Relaxed point defects in Sn2GeO6 (P321)

Each is one defect in a periodic cell, named by the atoms that it adds and removes. Nearby atoms may have rearranged, and its site needn't be the most stable one. Unless it was free, the lattice is the bulk crystal's, which may come from another functional.

One interstitial Ge atom (Ge10O54Sn18, charge +3, atomic moments summing to 0.9 μB), relaxed in r2SCAN:
82
Lattice="8.6133 0 -4.6145 -4.3067 7.4594 -4.6145 4.3067 7.4594 4.6145" pbc="T T T"
Sn 5.606 9.665 -6.969
Sn 5.579 5.196 -6.903
Sn 1.764 7.452 -6.91
O 1.346 5.743 -5.882
O 7.273 5.804 -5.901
O 4.336 10.866 -5.925
O 5.576 3.421 -5.827
O 7.103 10.574 -5.785
O 4.134 5.906 -5.688
O 5.751 8.138 -5.666
O 0.087 8.468 -5.742
O 2.997 8.383 -5.623
Sn 7.096 2.745 -4.657
Sn 2.692 4.771 -4.658
Sn -1.254 7.213 -4.612
Ge 4.317 7.442 -4.641
Sn 7.425 7.412 -4.584
Ge -0.001 9.949 -4.578
Sn 2.996 10.225 -4.611
Sn 7.011 12.246 -4.583
O 8.49 1.568 -3.601
O 3.015 6.567 -3.599
O -2.933 6.779 -3.554
O 5.721 6.752 -3.613
O 4.214 8.99 -3.553
O 7.299 14.05 -3.612
O 5.747 1.712 -3.383
O 4.258 4.114 -3.38
O 0.205 6.548 -3.416
O 8.823 6.511 -3.412
O -1.205 9.092 -3.388
O 1.35 9.329 -3.396
O 5.534 11.484 -3.41
O 2.845 11.825 -3.415
O 1.326 4.029 -3.331
O 7.132 4.3 -3.33
O 7.29 9.088 -3.34
O 8.531 11.524 -3.343
Ge 4.311 2.482 -2.646
Sn 1.746 7.486 -2.362
Sn 1.26 12.691 -2.361
Sn 1.271 2.211 -2.295
Ge -0.005 4.98 -2.35
Ge 8.619 4.976 -2.348
Sn 5.582 5.257 -2.293
Sn 10.325 7.49 -2.288
Sn 5.632 9.694 -2.283
Ge 8.615 9.947 -2.292
Ge 4.306 12.428 -2.35
Ge -0.003 9.949 -1.895
O -0.006 3.426 -1.267
O 10.002 5.72 -1.286
O 1.342 5.787 -1.314
O 7.273 5.756 -1.267
O 4.26 10.86 -1.286
O 2.933 13.191 -1.313
O 0.21 8.328 -1.176
O 8.791 8.383 -1.213
O 7.173 10.576 -1.213
O 1.3 10.938 -1.177
O 2.975 3.153 -1.118
O 5.547 3.307 -1.122
O 5.738 8.084 -1.072
O 2.997 8.371 -1.054
O 11.665 8.386 -1.076
O -0.133 13.328 -1.054
O 1.459 0.674 -1.01
O 4.158 5.86 -1.005
Sn 2.56 4.942 0.005
Sn 7.444 7.407 -0.042
Ge 4.315 7.476 -0.026
Sn 2.794 10.187 0.031
O 5.728 6.785 1.013
O 4.215 9.039 1.001
O 3.03 6.613 1.062
O 1.258 4.009 1.205
O 4.169 3.96 1.23
O 7.227 9.093 1.232
O 2.873 11.847 1.202
O 8.772 6.597 1.284
O 1.409 9.23 1.273
Ge 4.29 7.46 4.585

One interstitial Sn atom (Ge9O54Sn19, charge +4), loosely relaxed in r2SCAN:
82
Lattice="8.6133 0 -4.6145 -4.3067 7.4594 -4.6145 4.3067 7.4594 4.6145" pbc="T T T"
Sn 5.604 9.654 -6.955
Sn 5.568 5.193 -6.897
Sn 1.755 7.45 -6.914
O 1.341 5.738 -5.896
O 7.269 5.815 -5.919
O 4.345 10.871 -5.936
O 5.578 3.42 -5.826
O 0.065 8.397 -5.85
O 4.12 5.908 -5.689
O 5.737 8.128 -5.655
O 7.083 10.561 -5.731
O 2.972 8.384 -5.599
Sn 7.112 2.754 -4.667
Sn 2.679 4.778 -4.665
Sn -1.275 7.18 -4.608
Ge 4.31 7.433 -4.634
Sn 7.419 7.399 -4.578
Sn 0 9.956 -4.569
Sn 3.042 10.233 -4.603
Sn 7.003 12.262 -4.575
O 8.486 1.574 -3.59
O 3.016 6.557 -3.584
O 5.717 6.739 -3.611
O -2.947 6.771 -3.553
O 4.23 8.983 -3.551
O 7.294 14.059 -3.61
O 5.753 1.693 -3.423
O 1.299 4.037 -3.365
O 4.27 4.115 -3.412
O 7.15 4.317 -3.363
O 8.841 6.503 -3.428
O 0.21 6.568 -3.433
O 5.522 11.471 -3.422
O 2.828 11.824 -3.421
O -1.25 9.026 -3.287
O 7.293 9.073 -3.331
O 1.431 9.328 -3.293
O 8.518 11.526 -3.335
Ge 4.314 2.469 -2.741
Ge -0.013 4.991 -2.371
Ge 8.628 4.975 -2.364
Ge 4.304 12.42 -2.363
Sn 1.275 2.225 -2.299
Sn 5.589 5.243 -2.298
Sn 1.755 7.494 -2.35
Sn 10.326 7.497 -2.282
Sn 5.641 9.686 -2.275
Ge 8.615 9.946 -2.291
Sn 1.254 12.701 -2.34
Ge -0.002 9.958 -1.792
O -0.009 3.437 -1.286
O 10.009 5.718 -1.298
O 1.326 5.798 -1.33
O 7.282 5.751 -1.285
O 4.253 10.851 -1.3
O 2.938 13.186 -1.323
O 2.903 3.221 -1.203
O 5.636 3.331 -1.214
O 8.788 8.379 -1.212
O 7.172 10.58 -1.212
O 5.741 8.067 -1.075
O 0.228 8.324 -1.132
O 11.675 8.398 -1.079
O 1.303 10.961 -1.123
O 1.472 0.696 -0.991
O 4.173 5.831 -0.98
O 3.013 8.36 -1.04
O -0.134 13.347 -1.041
Sn 7.444 7.386 -0.053
Sn 2.523 4.982 0.001
Ge 4.327 7.468 -0.019
Sn 2.811 10.182 0.04
O 5.736 6.787 1.026
O 4.227 9.036 1.005
O 3.027 6.623 1.063
O 1.271 3.997 1.196
O 7.208 9.1 1.191
O 2.866 11.863 1.188
O 8.779 6.572 1.252
O 1.418 9.238 1.282
O 4.134 4.02 1.355
Ge 4.286 7.473 4.592

One interstitial Sn atom (Ge9O54Sn19, charge +2), loosely relaxed in r2SCAN:
82
Lattice="8.6133 0 -4.6145 -4.3067 7.4594 -4.6145 4.3067 7.4594 4.6145" pbc="T T T"
Sn 5.602 9.652 -6.952
Sn 5.569 5.195 -6.898
Sn 1.751 7.457 -6.912
O 1.343 5.733 -5.896
O 7.267 5.809 -5.911
O 4.349 10.872 -5.925
O 5.576 3.421 -5.832
O 0.072 8.368 -5.843
O 4.119 5.91 -5.697
O 5.741 8.124 -5.652
O 7.08 10.565 -5.722
O 2.988 8.382 -5.612
Sn 7.112 2.757 -4.667
Sn 2.675 4.779 -4.666
Sn -1.267 7.18 -4.6
Ge 4.311 7.433 -4.637
Sn 7.42 7.394 -4.575
Sn 0 9.953 -4.59
Sn 3.034 10.236 -4.594
Sn 7 12.262 -4.572
O 8.483 1.571 -3.593
O 3.019 6.561 -3.588
O 5.719 6.735 -3.613
O 7.291 14.061 -3.609
O -2.953 6.769 -3.548
O 4.236 8.979 -3.548
O 5.763 1.695 -3.447
O 1.295 4.035 -3.365
O 4.262 4.129 -3.437
O 7.151 4.323 -3.362
O 8.842 6.505 -3.419
O 0.219 6.557 -3.413
O 5.522 11.471 -3.416
O 2.834 11.837 -3.409
O -1.251 9.03 -3.284
O 7.294 9.073 -3.331
O 1.438 9.323 -3.303
O 8.517 11.526 -3.336
Ge 4.312 2.475 -2.762
Ge -0.009 4.989 -2.362
Ge 8.626 4.973 -2.355
Ge 4.301 12.423 -2.356
Sn 1.281 2.223 -2.297
Sn 5.586 5.239 -2.296
Sn 1.759 7.496 -2.347
Sn 10.328 7.497 -2.282
Sn 5.639 9.687 -2.277
Ge 8.614 9.946 -2.294
Sn 1.25 12.7 -2.34
Ge -0.007 9.954 -1.797
O -0.015 3.436 -1.283
O 10.009 5.722 -1.292
O 1.327 5.799 -1.32
O 7.285 5.756 -1.282
O 4.257 10.852 -1.293
O 2.932 13.176 -1.311
O 2.882 3.219 -1.206
O 5.651 3.347 -1.214
O 8.791 8.38 -1.217
O 7.172 10.576 -1.218
O 5.74 8.066 -1.084
O 0.225 8.319 -1.12
O 11.679 8.396 -1.089
O 1.304 10.957 -1.12
O 1.463 0.684 -0.999
O 4.166 5.845 -0.99
O 3.015 8.367 -1.039
O -0.139 13.345 -1.037
Sn 7.445 7.385 -0.053
Sn 2.528 4.973 0.014
Ge 4.327 7.472 -0.022
Sn 2.812 10.187 0.04
O 5.734 6.788 1.022
O 4.229 9.041 1.002
O 3.031 6.634 1.067
O 1.257 3.996 1.21
O 7.204 9.087 1.168
O 2.866 11.864 1.194
O 4.133 4.03 1.342
O 8.782 6.569 1.253
O 1.418 9.238 1.281
Ge 4.285 7.471 4.59

One interstitial Sn atom (Ge9O54Sn19, charge +3, atomic moments summing to 0.9 μB), loosely relaxed in r2SCAN:
82
Lattice="8.6133 0 -4.6145 -4.3067 7.4594 -4.6145 4.3067 7.4594 4.6145" pbc="T T T"
Sn 5.603 9.654 -6.952
Sn 5.569 5.194 -6.897
Sn 1.751 7.455 -6.911
O 1.341 5.735 -5.896
O 7.268 5.811 -5.913
O 4.348 10.872 -5.929
O 5.577 3.42 -5.828
O 0.069 8.374 -5.839
O 4.12 5.91 -5.693
O 5.74 8.126 -5.653
O 7.083 10.565 -5.729
O 2.983 8.384 -5.609
Sn 7.113 2.756 -4.666
Sn 2.675 4.78 -4.667
Sn -1.27 7.177 -4.603
Ge 4.311 7.434 -4.636
Sn 7.419 7.396 -4.575
Sn 0.001 9.952 -4.583
Sn 3.037 10.234 -4.598
Sn 7.002 12.262 -4.573
O 8.486 1.573 -3.593
O 3.014 6.561 -3.59
O 5.717 6.738 -3.611
O 7.291 14.061 -3.609
O -2.95 6.77 -3.549
O 4.233 8.981 -3.55
O 5.758 1.695 -3.435
O 1.298 4.036 -3.364
O 4.266 4.127 -3.427
O 7.15 4.32 -3.361
O 8.841 6.505 -3.421
O 0.215 6.56 -3.419
O 5.523 11.472 -3.418
O 2.832 11.831 -3.414
O -1.249 9.029 -3.284
O 7.294 9.074 -3.331
O 1.434 9.324 -3.299
O 8.518 11.526 -3.335
Ge 4.311 2.477 -2.759
Ge -0.01 4.988 -2.364
Ge 8.627 4.974 -2.359
Ge 4.301 12.422 -2.359
Sn 1.278 2.223 -2.298
Sn 5.588 5.242 -2.295
Sn 1.758 7.494 -2.346
Sn 10.328 7.497 -2.282
Sn 5.64 9.687 -2.276
Ge 8.615 9.946 -2.292
Sn 1.251 12.699 -2.341
Ge -0.006 9.952 -1.798
O -0.012 3.436 -1.284
O 10.01 5.72 -1.295
O 1.328 5.797 -1.323
O 7.284 5.754 -1.283
O 4.255 10.851 -1.297
O 2.933 13.178 -1.316
O 2.893 3.219 -1.207
O 5.645 3.341 -1.214
O 8.789 8.38 -1.214
O 7.172 10.578 -1.214
O 5.741 8.068 -1.079
O 0.226 8.32 -1.125
O 11.677 8.397 -1.083
O 1.301 10.956 -1.125
O 1.467 0.688 -0.996
O 4.168 5.842 -0.989
O 3.013 8.365 -1.039
O -0.137 13.345 -1.038
Sn 7.444 7.385 -0.053
Sn 2.529 4.976 0.01
Ge 4.327 7.471 -0.021
Sn 2.81 10.186 0.04
O 5.734 6.786 1.022
O 4.228 9.039 1.003
O 3.03 6.63 1.065
O 1.263 3.997 1.204
O 7.206 9.091 1.18
O 2.865 11.863 1.193
O 4.133 4.028 1.339
O 8.78 6.571 1.253
O 1.418 9.238 1.282
Ge 4.286 7.471 4.591

O in place of one Ge atom (Ge8O55Sn18, charge +2, atomic moments summing to 1.7 μB), loosely relaxed in r2SCAN:
81
Lattice="8.6133 0 -4.6145 -4.3067 7.4594 -4.6145 4.3067 7.4594 4.6145" pbc="T T T"
Sn 5.619 9.654 -7.032
Sn 5.618 5.229 -6.884
Sn 1.734 7.457 -6.928
O 1.385 5.726 -5.88
O 7.15 10.583 -5.896
O 5.551 3.416 -5.825
O 7.277 5.786 -5.818
O 0.208 8.396 -5.836
O 4.473 10.969 -5.762
O 4.157 5.913 -5.662
O 5.69 8.169 -5.687
O 3.023 8.437 -5.681
Sn 7.009 2.599 -4.714
Sn 7.383 7.543 -4.661
Sn 2.73 4.752 -4.608
Sn -1.154 7.439 -4.635
Ge 4.269 7.485 -4.635
Sn 2.655 10.158 -4.532
Sn 7.149 12.087 -4.522
O 8.45 1.533 -3.61
O 2.984 6.593 -3.598
O -2.876 6.762 -3.588
O 5.714 6.814 -3.629
O 4.184 9.072 -3.614
O 7.303 13.98 -3.599
O 2.871 11.85 -3.454
O 5.686 1.726 -3.368
O 1.273 4.038 -3.365
O 7.085 4.169 -3.389
O 0.158 6.532 -3.355
O 8.68 6.545 -3.412
O -1.305 9.083 -3.362
O 5.602 11.493 -3.359
O 4.241 4.094 -3.315
O 7.261 9.147 -3.341
O 1.378 9.18 -3.313
O 8.622 11.492 -3.309
Sn 10.262 7.422 -2.355
Sn 1.3 2.234 -2.298
Ge 4.332 2.497 -2.298
Ge -0.006 4.959 -2.315
Sn 5.614 5.275 -2.35
Sn 1.705 7.435 -2.279
Sn 5.587 9.709 -2.283
Ge 0.006 9.949 -2.28
Ge 8.611 9.932 -2.253
Ge 4.318 12.443 -2.341
Sn 1.296 12.676 -2.31
O 8.936 4.753 -1.793
O 7.263 6.058 -1.416
O -0.068 3.363 -1.269
O 5.691 3.458 -1.304
O 4.214 10.863 -1.293
O 2.973 13.274 -1.3
O 2.896 3.096 -1.222
O 9.942 5.552 -1.167
O 1.376 5.706 -1.227
O 0.175 8.395 -1.211
O 8.803 8.354 -1.219
O 7.166 10.566 -1.199
O 1.269 10.888 -1.225
O 11.589 8.239 -1.065
O 1.414 0.661 -1.029
O 4.205 5.908 -1.036
O 5.728 8.137 -1.025
O 2.999 8.346 -1.021
O -0.161 13.289 -1.042
Sn 2.811 4.736 -0.05
Ge 4.293 7.471 0.014
Sn 2.73 10.178 0.015
Ge 0 14.856 -0.015
Sn 7.435 7.517 0.059
O 1.281 3.914 1.047
O 2.959 6.526 1.035
O 5.708 6.797 1.048
O 4.178 9.035 1.036
O 4.301 4.041 1.233
O 8.803 6.542 1.202
O 2.859 11.801 1.247
O 7.283 9.132 1.288
O 1.387 9.193 1.287

O in place of one Ge atom (Ge8O55Sn18, charge -2), loosely relaxed in r2SCAN:
81
Lattice="8.6133 0 -4.6145 -4.3067 7.4594 -4.6145 4.3067 7.4594 4.6145" pbc="T T T"
Ge 4.346 7.47 -9.17
Sn 5.604 5.172 -6.927
Sn 1.724 7.426 -6.917
Sn 5.515 9.96 -6.915
O 7.284 5.857 -5.966
O 5.566 3.356 -5.918
O 1.405 5.678 -5.887
O 0.179 8.352 -5.812
O 7.194 10.58 -5.8
O 4.179 10.827 -5.77
O 5.663 8.211 -5.685
O 4.222 5.839 -5.614
O 2.944 8.294 -5.595
Sn 7.337 7.514 -4.724
Sn 7.029 2.658 -4.638
Sn 2.738 4.712 -4.63
Sn -1.172 7.481 -4.569
Ge 4.294 7.459 -4.63
Sn 2.752 10.164 -4.615
Sn 7.081 12.214 -4.582
O 6.858 4.319 -3.713
O 8.493 1.59 -3.564
O 3.017 6.524 -3.587
O -2.843 6.754 -3.562
O 5.719 6.817 -3.597
O 4.145 8.977 -3.52
O 7.433 14.019 -3.458
O 1.262 4.013 -3.409
O 0.212 6.528 -3.419
O 7.267 9.097 -3.353
O 8.57 11.479 -3.357
O 2.865 11.808 -3.383
O 5.654 1.677 -3.343
O 4.148 4.007 -3.32
O 8.672 6.678 -3.324
O -1.354 9.098 -3.274
O 1.396 9.199 -3.328
O 5.597 11.48 -3.349
Sn 5.619 5.131 -2.441
O 8.302 5.613 -2.403
Sn 1.283 2.239 -2.282
Ge 4.303 2.45 -2.257
Ge 0.012 4.968 -2.346
Sn 1.743 7.446 -2.325
Sn 5.594 9.682 -2.312
Ge -0.011 9.938 -2.27
Ge 8.625 9.885 -2.311
Ge 4.309 12.407 -2.325
Sn 1.327 12.662 -2.274
Sn 10.387 7.354 -2.23
O 7.262 6.004 -1.458
O -0.08 3.391 -1.32
O 1.413 5.708 -1.3
O 4.235 10.827 -1.268
O 2.997 13.273 -1.256
O 2.871 3.067 -1.214
O 5.569 3.41 -1.236
O 0.203 8.363 -1.206
O 8.813 8.358 -1.213
O 7.174 10.534 -1.226
O 1.293 10.849 -1.2
O 4.249 5.848 -1.061
O 1.446 0.68 -1.009
O 10.183 5.87 -0.996
O 5.755 8.151 -1.008
O 3.028 8.317 -1.033
O 11.685 8.347 -1.028
O -0.035 13.355 -0.984
Sn 2.786 4.716 -0.009
Ge 4.34 7.418 -0.019
Sn 7.48 7.508 0.038
Sn 2.743 10.116 0.026
O 3.032 6.55 1.008
O 5.773 6.736 1.003
O 4.213 8.995 1.028
O 1.353 4.07 1.115
O 2.867 11.782 1.2
O 4.307 4.052 1.298
O 8.78 6.53 1.258
O 1.413 9.104 1.279
O 7.26 9.083 1.308

O in place of one Ge atom (Ge8O55Sn18, charge -4), loosely relaxed in r2SCAN:
81
Lattice="8.6133 0 -4.6145 -4.3067 7.4594 -4.6145 4.3067 7.4594 4.6145" pbc="T T T"
Sn 5.604 5.207 -6.96
Sn 5.534 9.93 -6.963
Sn 1.726 7.431 -6.909
O 7.288 5.831 -5.991
O 5.559 3.433 -5.883
O 1.419 5.685 -5.866
O 0.17 8.355 -5.837
O 7.203 10.59 -5.845
O 4.208 5.876 -5.666
O 5.732 8.194 -5.688
O 4.298 10.76 -5.708
O 2.983 8.308 -5.622
Sn 7.033 2.657 -4.673
Sn 7.425 7.486 -4.679
Sn 2.799 4.736 -4.602
Sn -1.188 7.495 -4.596
Ge 4.34 7.471 -4.645
Sn 2.787 10.188 -4.631
Sn 7.023 12.211 -4.619
O 8.923 6.708 -3.75
O 8.48 1.563 -3.597
O 7.095 4.228 -3.561
O 3.016 6.562 -3.619
O -2.876 6.774 -3.602
O 5.728 6.762 -3.64
O 1.28 4.007 -3.451
O 4.171 8.967 -3.509
O 7.377 14.014 -3.509
O 5.679 1.674 -3.356
O 0.195 6.535 -3.447
O 1.421 9.212 -3.367
O 8.54 11.514 -3.353
O 4.268 4.06 -3.332
O -1.344 9.115 -3.337
O 7.27 9.12 -3.329
O 5.598 11.48 -3.321
O 2.865 11.692 -3.228
Ge 0.015 4.959 -2.381
Sn 5.84 5.148 -2.358
Sn 1.312 2.219 -2.344
Ge 4.329 2.471 -2.311
Sn 10.182 7.264 -2.34
Sn 1.732 7.459 -2.347
Sn 5.607 9.679 -2.285
Ge 8.632 9.927 -2.295
Ge 0.002 9.95 -2.31
Ge 4.321 12.406 -2.285
Sn 1.315 12.676 -2.279
O 7.611 6.233 -1.896
O -0.076 3.363 -1.38
O 1.464 5.669 -1.409
O 2.887 3.081 -1.281
O 0.193 8.398 -1.302
O 5.584 3.361 -1.245
O 8.826 8.422 -1.182
O 7.182 10.566 -1.21
O 4.27 10.821 -1.22
O 1.271 10.862 -1.194
O 2.99 13.279 -1.242
O 10.086 5.761 -1.101
O 4.276 5.854 -1.07
O 11.595 8.299 -1.071
O 1.423 0.701 -1.021
O 5.748 8.123 -1.003
O 3.009 8.305 -1.027
O -0.059 13.328 -0.985
O 7.036 5.479 -0.61
Sn 2.791 4.738 -0.054
Ge 4.328 7.403 0.007
Sn 7.474 7.415 -0.022
Ge 12.899 7.468 -0.005
Sn 2.726 10.116 0.015
O 1.383 4 1.036
O 3.05 6.524 1.029
O 4.205 9.018 0.998
O 5.718 6.849 1.147
O 2.863 11.798 1.168
O 4.33 4.058 1.258
O 8.789 6.52 1.28
O 7.294 9.078 1.251
O 1.428 9.2 1.312

O in place of one Ge atom (Ge8O55Sn18, charge +1, atomic moments summing to 0.8 μB), loosely relaxed in r2SCAN:
81
Lattice="8.6133 0 -4.6145 -4.3067 7.4594 -4.6145 4.3067 7.4594 4.6145" pbc="T T T"
Sn 5.671 9.629 -7.037
Sn 5.581 5.221 -6.93
Sn 1.733 7.453 -6.925
O 1.406 5.697 -5.905
O 7.251 5.832 -5.907
O 7.139 10.563 -5.856
O 4.258 10.926 -5.903
O 5.554 3.43 -5.842
O 0.21 8.386 -5.814
O 5.684 8.179 -5.66
O 4.17 5.905 -5.644
O 2.999 8.412 -5.649
Sn 7.376 7.497 -4.652
Sn 7.022 2.683 -4.645
Sn 2.738 4.745 -4.61
Sn -1.146 7.423 -4.628
Ge 4.272 7.477 -4.619
Sn 7.074 12.186 -4.598
Sn 2.608 10.123 -4.502
O 8.457 1.563 -3.568
O 2.986 6.58 -3.584
O -2.869 6.807 -3.567
O 5.706 6.816 -3.6
O 4.174 9.068 -3.606
O 7.35 14.014 -3.557
O 7.111 4.339 -3.487
O 8.807 6.551 -3.52
O 2.863 11.832 -3.45
O 1.276 4.045 -3.367
O 0.19 6.522 -3.38
O -1.263 9.072 -3.354
O 5.561 11.473 -3.424
O 5.682 1.729 -3.349
O 4.246 4.065 -3.322
O 7.274 9.105 -3.335
O 1.368 9.161 -3.272
O 8.562 11.503 -3.345
Sn 5.64 5.219 -2.356
Ge 4.322 12.426 -2.352
Sn 1.297 2.249 -2.29
Ge 4.323 2.487 -2.271
Ge -0.025 4.964 -2.326
Sn 1.71 7.416 -2.257
Sn 10.305 7.385 -2.276
Sn 5.602 9.701 -2.3
Ge 8.621 9.929 -2.281
Sn 1.309 12.681 -2.303
Ge 0.01 9.947 -2.226
O 8.552 4.543 -2.019
O 7.26 6.023 -1.387
O -0.086 3.381 -1.297
O 4.227 10.849 -1.301
O 2.986 13.259 -1.29
O 2.885 3.115 -1.211
O 5.636 3.435 -1.242
O 1.359 5.702 -1.205
O 10.051 5.73 -1.156
O 0.174 8.38 -1.191
O 8.796 8.367 -1.225
O 7.165 10.57 -1.218
O 1.286 10.882 -1.21
O 1.437 0.695 -1.007
O 4.222 5.88 -1.04
O 5.754 8.122 -1.035
O 3.021 8.339 -1.029
O 11.625 8.324 -1.036
O -0.097 13.331 -1.019
Sn 2.801 4.747 -0.007
Ge 4.322 7.45 0.003
Sn 2.743 10.155 0.026
Ge 0.005 14.908 -0.004
Sn 7.465 7.516 0.054
O 3.003 6.549 1.031
O 5.741 6.79 1.044
O 4.216 9.033 1.014
O 1.32 3.895 1.104
O 8.796 6.547 1.234
O 2.849 11.808 1.214
O 4.294 4.037 1.281
O 7.283 9.124 1.305
O 1.413 9.174 1.307

O in place of one Ge atom (Ge8O55Sn18, charge -1, atomic moments summing to 0.9 μB), loosely relaxed in r2SCAN:
81
Lattice="8.6133 0 -4.6145 -4.3067 7.4594 -4.6145 4.3067 7.4594 4.6145" pbc="T T T"
Ge 4.342 7.462 -9.178
Sn 5.608 5.177 -6.924
Sn 1.719 7.433 -6.918
Sn 5.52 9.934 -6.911
O 5.579 3.369 -5.878
O 1.4 5.682 -5.898
O 7.284 5.849 -5.943
O 0.177 8.358 -5.822
O 7.19 10.573 -5.798
O 4.179 10.826 -5.782
O 5.662 8.202 -5.686
O 4.209 5.848 -5.631
O 2.943 8.296 -5.601
Sn 7.334 7.521 -4.723
Sn 7.052 2.676 -4.617
Sn 2.73 4.718 -4.635
Sn -1.17 7.48 -4.573
Ge 4.287 7.458 -4.633
Sn 2.753 10.166 -4.615
Sn 7.067 12.199 -4.591
O 8.487 1.578 -3.561
O 6.933 4.36 -3.627
O 3.025 6.518 -3.58
O -2.857 6.747 -3.572
O 5.721 6.805 -3.601
O 4.149 8.975 -3.526
O 7.379 14.014 -3.516
O 1.267 4.018 -3.401
O 4.186 4.009 -3.352
O 0.208 6.532 -3.412
O 5.594 11.478 -3.362
O 2.863 11.81 -3.387
O 5.672 1.702 -3.341
O 8.69 6.592 -3.309
O -1.354 9.092 -3.272
O 7.278 9.081 -3.343
O 1.396 9.2 -3.325
O 8.567 11.483 -3.341
Sn 5.569 5.159 -2.41
O 8.338 5.529 -2.386
Sn 1.288 2.244 -2.279
Ge 4.309 2.46 -2.257
Ge 0.016 4.974 -2.343
Sn 1.747 7.448 -2.322
Sn 5.594 9.678 -2.317
Ge -0.009 9.936 -2.271
Ge 8.625 9.898 -2.293
Ge 4.305 12.41 -2.332
Sn 1.323 12.663 -2.276
Sn 10.409 7.405 -2.25
O 7.297 5.949 -1.457
O -0.078 3.396 -1.307
O 1.41 5.712 -1.288
O 4.245 10.831 -1.274
O 2.993 13.277 -1.262
O 2.876 3.086 -1.226
O 5.569 3.426 -1.236
O 0.206 8.36 -1.195
O 8.814 8.351 -1.22
O 7.173 10.531 -1.223
O 1.285 10.856 -1.198
O 10.132 5.836 -1.087
O 1.441 0.678 -1.012
O 4.232 5.86 -1.046
O 5.765 8.129 -1.022
O 3.032 8.326 -1.03
O 11.679 8.352 -1.021
O -0.076 13.354 -1.005
Sn 2.772 4.714 0.004
Ge 4.34 7.433 -0.011
Sn 7.478 7.525 0.049
Sn 2.75 10.133 0.014
O 3.028 6.558 1.01
O 5.775 6.738 0.999
O 4.213 9.004 1.032
O 1.336 4.048 1.116
O 8.787 6.531 1.234
O 2.869 11.784 1.21
O 4.297 4.054 1.301
O 1.408 9.124 1.28
O 7.266 9.101 1.304

O in place of one Ge atom (Ge8O55Sn18, charge -3, atomic moments summing to 0.9 μB), loosely relaxed in r2SCAN:
81
Lattice="8.6133 0 -4.6145 -4.3067 7.4594 -4.6145 4.3067 7.4594 4.6145" pbc="T T T"
Sn 5.596 5.189 -6.961
Sn 1.736 7.428 -6.901
Sn 5.528 9.93 -6.948
O 7.279 5.835 -5.987
O 5.556 3.41 -5.884
O 1.412 5.678 -5.866
O 0.177 8.356 -5.816
O 7.202 10.581 -5.829
O 4.199 5.861 -5.669
O 5.723 8.197 -5.691
O 4.259 10.774 -5.725
O 2.979 8.304 -5.615
Sn 7.027 2.653 -4.653
Ge 4.332 7.461 -4.656
Sn 7.421 7.483 -4.695
Ge 8.601 0.004 -4.611
Sn 2.771 4.726 -4.614
Sn -1.187 7.486 -4.582
Sn 2.787 10.167 -4.613
Sn 7.013 12.219 -4.629
O 8.889 6.645 -3.677
O 5.717 6.758 -3.66
O 8.477 1.559 -3.589
O 7.077 4.243 -3.563
O 3.022 6.545 -3.615
O -2.878 6.76 -3.6
O 4.172 8.958 -3.513
O 7.371 14.01 -3.519
O 1.271 4.009 -3.432
O 0.202 6.533 -3.435
O 1.422 9.208 -3.353
O 8.536 11.498 -3.359
O 5.663 1.677 -3.338
O 4.229 4.027 -3.338
O -1.342 9.099 -3.313
O 7.276 9.09 -3.329
O 5.597 11.478 -3.33
O 2.873 11.77 -3.321
Ge 0.011 4.967 -2.369
Sn 5.741 5.115 -2.428
Sn 1.291 2.244 -2.298
Ge 4.327 2.468 -2.261
Sn 10.238 7.286 -2.324
Sn 1.747 7.453 -2.344
Sn 5.609 9.672 -2.297
Ge -0.001 9.942 -2.296
Ge 8.627 9.913 -2.298
Ge 4.319 12.405 -2.297
Sn 1.32 12.663 -2.272
O 7.491 6.336 -2.052
O -0.093 3.379 -1.355
O 1.457 5.682 -1.376
O 0.213 8.387 -1.27
O 4.252 10.816 -1.252
O 2.887 3.088 -1.247
O 5.593 3.393 -1.228
O 8.818 8.392 -1.179
O 7.177 10.547 -1.21
O 1.294 10.851 -1.204
O 2.993 13.276 -1.248
O 4.31 5.843 -1.068
O 10.063 5.754 -1.132
O 11.606 8.306 -1.064
O 1.426 0.69 -1.023
O 5.783 8.124 -1
O 3.034 8.303 -1.032
O -0.069 13.333 -0.999
O 7.257 5.625 -0.802
Sn 2.791 4.737 -0.027
Ge 4.355 7.406 -0.007
Sn 2.741 10.108 0.022
Sn 7.492 7.51 0.085
O 1.374 3.994 1.046
O 3.063 6.536 1.012
O 4.227 9.009 1.004
O 5.755 6.798 1.096
O 2.863 11.789 1.174
O 4.324 4.052 1.275
O 8.808 6.533 1.292
O 7.277 9.112 1.303
O 1.425 9.17 1.307
